Relaxed surfaces of Ba8SnO6 (I4/mmm)

Miller indices refer to the conventional cell with roughly a = 5.6 Å, c = 50.2 Å. A slab's termination, or an adsorbate's site, needn't be the most stable one. Unless it was free, the lattice is the bulk crystal's, which may come from another functional.

A (001) slab (16 Ba, 12 O and 2 Sn atoms), relaxed in r2SCAN with the first 17 atoms held:
30
Lattice="5.541 0 0 0 5.541 0 0 0 38.3329" pbc="T T F"
Ba 2.771 2.771 13.587
Sn 0 0 14.421
Ba 2.771 0 16.504
Ba 0 2.771 16.504
O 2.771 2.771 16.593
O 2.771 0 19.326
O 0 2.771 19.326
Ba 2.771 2.771 19.271
Ba 0 0 19.393
O 0 0 22.023
Ba 2.771 0 22.08
Ba 0 2.771 22.08
O 2.771 2.771 22.11
Ba 0 0 24.852
O 2.771 0 24.852
O 0 2.771 24.852
Ba 2.771 2.771 24.852
Ba 2.771 0 7.944
Ba 0 2.771 7.944
O 0 0 8.166
Sn 2.771 2.771 10.035
Ba 0 0 10.836
Ba 2.771 0 27.646
Ba 0 2.771 27.646
O 0 0 27.706
O 2.771 2.771 27.746
O 2.771 0 30.237
O 0 2.771 30.237
Ba 0 0 30.371
Ba 2.771 2.771 30.38

A (101) slab (32 Ba, 24 O and 4 Sn atoms), relaxed in r2SCAN with the first 25 atoms held:
60
Lattice="5.541 0 0 -2.7705 25.3635 0 0 0 26.4972" pbc="T T F"
O 0 21.644 11.257
Ba 2.771 21.7 11.263
Ba 0 24.456 11.566
O 2.771 24.456 11.566
Ba 0 1.847 11.869
O 2.771 1.904 11.875
Ba 2.771 4.519 12.162
O 0 4.585 12.169
Ba 0 7.39 12.478
Sn 2.771 9.461 12.705
Ba 2.771 12.955 13.089
Ba 0 15.855 13.408
O 2.771 15.943 13.418
Ba 2.771 18.606 13.71
O 0 18.66 13.716
Ba 0 21.398 14.017
O 2.771 21.427 14.02
O 0 24.153 14.32
Ba 2.771 24.153 14.32
O 0 1.516 14.619
Ba 2.771 1.545 14.623
Ba 0 4.337 14.929
O 2.771 4.283 14.923
O 0 7 15.222
Ba 2.771 7.088 15.232
Ba 0 16.636 7.727
O 2.771 16.905 8.051
Ba 2.771 19.331 8.23
O 0 19.226 8.403
Ba 0 22.026 8.559
O 2.771 22.196 8.718
Ba 2.771 24.786 8.826
O 0 24.838 9.019
Ba 2.771 2.117 9.102
O 0 2.209 9.322
Ba 2.771 7.579 9.435
Ba 0 4.921 9.454
O 2.771 5.09 9.658
O 0 7.629 9.867
Ba 2.771 16.05 10.444
Ba 0 10.541 10.542
Sn 0 14.023 10.495
O 2.771 18.997 10.872
Ba 0 18.992 10.983
Ba 0 9.874 15.552
Ba 2.771 15.711 16.07
Sn 0 13.546 16.163
O 2.771 18.457 16.297
Ba 0 18.531 16.455
O 0 21.08 16.622
Ba 2.771 21.146 16.719
O 2.771 23.864 16.916
Ba 0 23.874 17.011
O 2.771 1.284 17.229
Ba 0 1.234 17.318
O 0 3.932 17.501
Ba 2.771 3.847 17.605
Ba 0 6.745 17.997
Sn 2.771 8.754 18.094
Ba 2.771 12.086 18.054
